Relaxed structures from a DFT study of a free-standing (100) film of 6 cation layers cut from polar orthorhombic (Pca21) ZrO2; polar axis c, with 4 H2O taken up on each face per 26 Å² cell

They can include metastable forms, forms that only their symmetry keeps from distorting, and reference structures, such as a clean host or a free molecule. Many lattices were held, and may come from another functional. Learned potentials proposed many of the starting structures, and made any amorphous part.

A film (16 H, 32 O and 12 Zr atoms), relaxed in r2SCAN+rVV10:
60
Lattice="5.0622 0 0 0 5.0847 0 0 0 35.2" pbc="T T F"
H 1.7 1.517 7.005
H 4.146 1.321 7.125
O 0.038 1.267 7.381
O 2.595 1.618 7.376
H 0.107 0.504 7.975
H 2.475 2.096 8.231
H 0.077 2.728 8.34
H 2.755 0.264 8.819
O 0.143 3.569 8.86
H 4.295 3.901 9.081
O 2.99 4.912 9.657
O 2.388 2.354 9.915
H 1.128 1.303 10.051
O 0.398 0.662 10.252
Zr 1.402 3.845 10.807
Zr 3.669 1.327 11.15
O 4.721 3.153 11.602
O 2.332 0.034 12.205
O 2.386 2.588 12.476
O 4.719 0.598 12.927
Zr 3.747 3.855 13.472
Zr 1.366 1.291 13.8
O 0.366 3.124 14.325
O 2.74 0.021 14.847
O 2.733 2.566 15.081
O 0.368 0.577 15.571
Zr 1.373 3.831 16.118
Zr 3.732 1.291 16.439
O 4.736 3.119 16.98
O 2.364 0.023 17.487
O 2.364 2.566 17.711
O 4.736 0.577 18.218
Zr 3.732 3.834 18.759
Zr 1.373 1.289 19.08
O 0.368 3.121 19.627
O 2.733 0.025 20.117
O 2.741 2.565 20.351
O 0.366 0.584 20.874
Zr 1.366 3.835 21.398
Zr 3.747 1.315 21.726
O 4.719 3.143 22.271
O 2.386 0.049 22.722
O 2.333 2.578 22.993
O 4.721 0.615 23.597
Zr 3.669 3.872 24.048
Zr 1.403 1.306 24.391
O 0.399 3.208 24.945
H 1.128 3.848 25.148
O 2.389 4.9 25.283
O 2.991 2.374 25.542
H 4.296 1.362 26.118
O 0.144 1.03 26.338
H 2.756 2.812 26.379
H 0.079 0.188 26.857
H 2.477 4.65 26.967
H 0.109 3.048 27.227
O 0.04 3.814 27.817
O 2.598 4.18 27.826
H 4.149 3.871 28.073
H 1.703 4.075 28.195

A film (16 H, 32 O and 12 Zr atoms), relaxed in r2SCAN+rVV10:
60
Lattice="5.0622 0 0 0 5.0847 0 0 0 35.5" pbc="T T F"
H 3.142 2.689 6.993
O 2.993 1.85 7.438
H 3.883 1.43 7.514
H 1.302 1 7.56
O 0.402 0.797 7.869
H 0.413 4.936 8.237
H 0.366 2.808 8.729
H 2.65 2.242 9.174
O 0.329 3.664 9.172
H 0.546 0.895 9.742
H 3.692 4.373 9.721
O 3.002 4.984 10.042
O 2.59 2.441 10.127
O 0.461 0.711 10.695
Zr 1.354 3.83 11.063
Zr 3.644 1.257 11.531
O 4.705 3.151 11.956
O 2.268 5.067 12.571
O 2.343 2.538 12.704
O 4.675 0.578 13.245
Zr 3.706 3.803 13.762
Zr 1.344 1.258 14.108
O 0.349 3.106 14.627
O 2.729 5.077 15.167
O 2.714 2.533 15.344
O 0.354 0.56 15.873
Zr 1.347 3.801 16.406
Zr 3.704 1.257 16.733
O 4.701 3.101 17.266
O 2.332 5.078 17.789
O 2.332 2.534 17.986
O 4.703 0.555 18.51
Zr 3.703 3.802 19.045
Zr 1.348 1.256 19.368
O 0.346 3.095 19.91
O 2.709 5.077 20.41
O 2.718 2.531 20.628
O 0.343 0.555 21.163
Zr 1.34 3.8 21.681
Zr 3.719 1.281 22.011
O 4.692 3.109 22.555
O 2.358 0.014 23.009
O 2.304 2.543 23.263
O 4.688 0.579 23.89
Zr 3.643 3.834 24.338
Zr 1.382 1.265 24.656
O 0.371 3.171 25.233
H 1.099 3.805 25.47
O 2.339 4.85 25.568
O 2.978 2.328 25.778
H 4.357 1.555 26.385
O 0.119 1.066 26.666
H 2.701 2.569 26.687
H 4.845 0.309 27.182
H 2.785 4.875 27.162
H 1.212 2.119 28.058
O 3.187 4.911 28.072
O 2.098 2.336 28.387
H 2.513 1.453 28.507
H 2.887 4.086 28.488

A film (16 H, 32 O and 12 Zr atoms), relaxed in r2SCAN+rVV10:
60
Lattice="5.0622 0 0 0 5.0847 0 0 0 35.5" pbc="T T F"
H 1.721 1.581 6.999
H 4.158 1.322 7.14
O 0.049 1.244 7.395
O 2.615 1.736 7.35
H 0.111 0.457 7.957
H 2.481 2.144 8.238
H 0.075 2.703 8.355
H 2.74 0.263 8.836
O 0.133 3.548 8.871
H 4.283 3.878 9.084
O 2.973 4.897 9.664
O 2.373 2.336 9.928
H 1.109 1.283 10.058
O 0.383 0.643 10.271
Zr 1.387 3.827 10.82
Zr 3.654 1.31 11.164
O 4.703 3.138 11.612
O 2.317 0.015 12.218
O 2.369 2.571 12.487
O 4.701 0.583 12.942
Zr 3.73 3.837 13.483
Zr 1.35 1.273 13.813
O 0.352 3.11 14.334
O 2.725 0.003 14.863
O 2.719 2.549 15.086
O 0.355 0.565 15.585
Zr 1.357 3.812 16.127
Zr 3.712 1.272 16.45
O 4.713 3.109 16.986
O 2.342 0.003 17.508
O 2.341 2.547 17.707
O 4.71 0.57 18.229
Zr 3.713 3.811 18.763
Zr 1.356 1.269 19.09
O 0.363 3.113 19.624
O 2.723 0.001 20.152
O 2.737 2.545 20.33
O 0.357 0.574 20.87
Zr 1.352 3.81 21.39
Zr 3.714 1.27 21.735
O 4.683 3.13 22.252
O 2.351 0.005 22.794
O 2.276 2.534 22.926
O 4.712 0.619 23.542
Zr 3.651 3.808 23.967
Zr 1.361 1.298 24.434
O 0.469 3.264 24.801
O 2.597 4.993 25.37
O 3.009 2.452 25.456
H 3.699 1.84 25.776
H 0.555 3.449 25.753
O 0.336 1.131 26.324
H 2.658 4.793 26.323
H 0.372 0.275 26.767
H 0.421 2.404 27.256
O 0.411 3.35 27.623
H 1.311 3.552 27.932
H 3.893 3.979 27.979
O 3.003 4.397 28.057
H 3.152 0.153 28.501

A film (16 H, 32 O and 12 Zr atoms), relaxed in r2SCAN+rVV10:
60
Lattice="5.0622 0 0 0 5.0847 0 0 0 35.1" pbc="T T F"
H 1.026 1.422 7.039
H 3.483 1.723 6.98
O 2.57 1.971 7.213
O 0.098 1.267 7.347
H 0.143 0.46 7.881
H 2.593 2.275 8.146
H 0.062 2.727 8.32
H 2.706 0.297 8.798
O 0.126 3.574 8.83
H 4.279 3.916 9.036
O 2.968 4.921 9.609
O 2.379 2.359 9.883
H 1.103 1.303 10.003
O 0.38 0.665 10.233
Zr 1.384 3.844 10.776
Zr 3.651 1.333 11.119
O 4.702 3.16 11.571
O 2.317 0.035 12.169
O 2.367 2.591 12.445
O 4.7 0.603 12.9
Zr 3.729 3.859 13.441
Zr 1.347 1.294 13.768
O 0.348 3.128 14.292
O 2.722 0.024 14.814
O 2.715 2.57 15.048
O 0.35 0.581 15.54
Zr 1.355 3.834 16.085
Zr 3.714 1.295 16.406
O 4.717 3.124 16.946
O 2.346 0.027 17.453
O 2.346 2.57 17.677
O 4.717 0.582 18.185
Zr 3.714 3.838 18.725
Zr 1.355 1.294 19.045
O 0.351 3.126 19.591
O 2.716 0.031 20.082
O 2.723 2.57 20.316
O 0.35 0.589 20.838
Zr 1.349 3.841 21.362
Zr 3.731 1.322 21.69
O 4.701 3.151 22.232
O 2.369 0.055 22.685
O 2.318 2.585 22.959
O 4.705 0.624 23.558
Zr 3.652 3.882 24.009
Zr 1.387 1.311 24.355
O 0.382 3.216 24.901
H 1.107 3.854 25.123
O 2.382 4.913 25.246
O 2.97 2.389 25.517
H 4.273 1.374 26.083
O 0.12 1.034 26.294
H 2.717 2.841 26.338
H 0.057 0.19 26.808
H 2.586 4.748 26.965
H 0.12 3.026 27.198
O 0.08 3.806 27.772
O 2.566 4.345 27.861
H 1.011 3.927 28.086
H 3.491 4.179 28.12

A film (16 H, 32 O and 12 Zr atoms), relaxed in r2SCAN+rVV10:
60
Lattice="5.0622 0 0 0 5.0847 0 0 0 35.5" pbc="T T F"
H 2.654 2.643 7.003
H 1.88 1.388 7.497
O 2.767 1.823 7.493
H 4.482 0.999 7.664
O 0.337 0.764 7.89
H 0.321 4.914 8.283
H 0.376 2.798 8.793
H 2.669 2.242 9.239
O 0.35 3.652 9.238
H 0.542 0.877 9.794
H 3.709 4.364 9.793
O 3.024 4.983 10.109
O 2.626 2.444 10.194
O 0.485 0.709 10.751
Zr 1.378 3.826 11.125
Zr 3.668 1.254 11.599
O 4.731 3.148 12.024
O 2.29 5.064 12.637
O 2.368 2.534 12.771
O 4.7 0.574 13.31
Zr 3.731 3.799 13.83
Zr 1.369 1.254 14.175
O 0.373 3.102 14.695
O 2.753 5.072 15.235
O 2.739 2.528 15.414
O 0.379 0.556 15.941
Zr 1.372 3.796 16.476
Zr 3.729 1.253 16.803
O 4.726 3.096 17.336
O 2.357 5.073 17.859
O 2.358 2.529 18.059
O 4.728 0.55 18.58
Zr 3.727 3.798 19.117
Zr 1.372 1.252 19.441
O 0.369 3.09 19.981
O 2.734 5.074 20.481
O 2.739 2.528 20.705
O 0.366 0.549 21.232
Zr 1.362 3.796 21.754
Zr 3.743 1.275 22.084
O 4.714 3.106 22.624
O 2.381 0.008 23.081
O 2.328 2.537 23.35
O 4.717 0.574 23.949
Zr 3.664 3.832 24.403
Zr 1.4 1.26 24.747
O 0.394 3.166 25.299
H 1.122 3.804 25.511
O 2.392 4.86 25.642
O 2.983 2.334 25.903
H 4.28 1.319 26.465
O 0.128 0.98 26.68
H 2.737 2.774 26.735
H 0.063 0.138 27.199
H 2.582 4.632 27.353
H 0.114 3.001 27.541
O 0.074 3.753 28.152
O 2.568 4.157 28.214
H 1.003 3.846 28.476
H 3.496 4.052 28.497

A film (16 H, 32 O and 12 Zr atoms), relaxed in r2SCAN+rVV10:
60
Lattice="5.0622 0 0 0 5.0847 0 0 0 35.9" pbc="T T F"
H 2.653 2.615 6.983
H 1.878 1.367 7.492
O 2.767 1.8 7.48
H 4.481 0.987 7.666
O 0.335 0.755 7.901
H 0.317 4.903 8.289
H 0.369 2.787 8.792
H 2.66 2.232 9.233
O 0.337 3.641 9.238
H 0.532 0.87 9.793
H 3.696 4.355 9.791
O 3.011 4.974 10.107
O 2.615 2.436 10.186
O 0.473 0.701 10.75
Zr 1.367 3.818 11.122
Zr 3.655 1.247 11.594
O 4.718 3.142 12.021
O 2.278 5.059 12.635
O 2.354 2.529 12.763
O 4.686 0.571 13.308
Zr 3.717 3.794 13.825
Zr 1.356 1.251 14.171
O 0.362 3.102 14.69
O 2.741 5.069 15.235
O 2.728 2.526 15.403
O 0.368 0.558 15.938
Zr 1.359 3.794 16.468
Zr 3.714 1.251 16.798
O 4.708 3.101 17.329
O 2.339 5.071 17.864
O 2.34 2.528 18.039
O 4.707 0.559 18.576
Zr 3.713 3.794 19.106
Zr 1.359 1.253 19.436
O 0.367 3.102 19.966
O 2.727 5.071 20.502
O 2.74 2.529 20.67
O 0.36 0.562 21.214
Zr 1.354 3.796 21.732
Zr 3.716 1.256 22.081
O 4.684 3.117 22.597
O 2.352 5.076 23.141
O 2.275 2.521 23.27
O 4.716 0.605 23.884
Zr 3.653 3.794 24.309
Zr 1.364 1.281 24.784
O 0.47 3.249 25.156
O 2.612 4.983 25.717
O 3.009 2.437 25.797
H 3.694 1.818 26.113
H 0.528 3.418 26.113
O 0.335 1.105 26.668
H 2.657 4.78 26.671
H 0.364 0.251 27.113
H 0.311 2.367 27.62
O 0.328 3.303 28.009
H 4.474 3.536 28.241
H 1.872 3.918 28.412
O 2.76 4.352 28.422
H 2.646 0.084 28.917
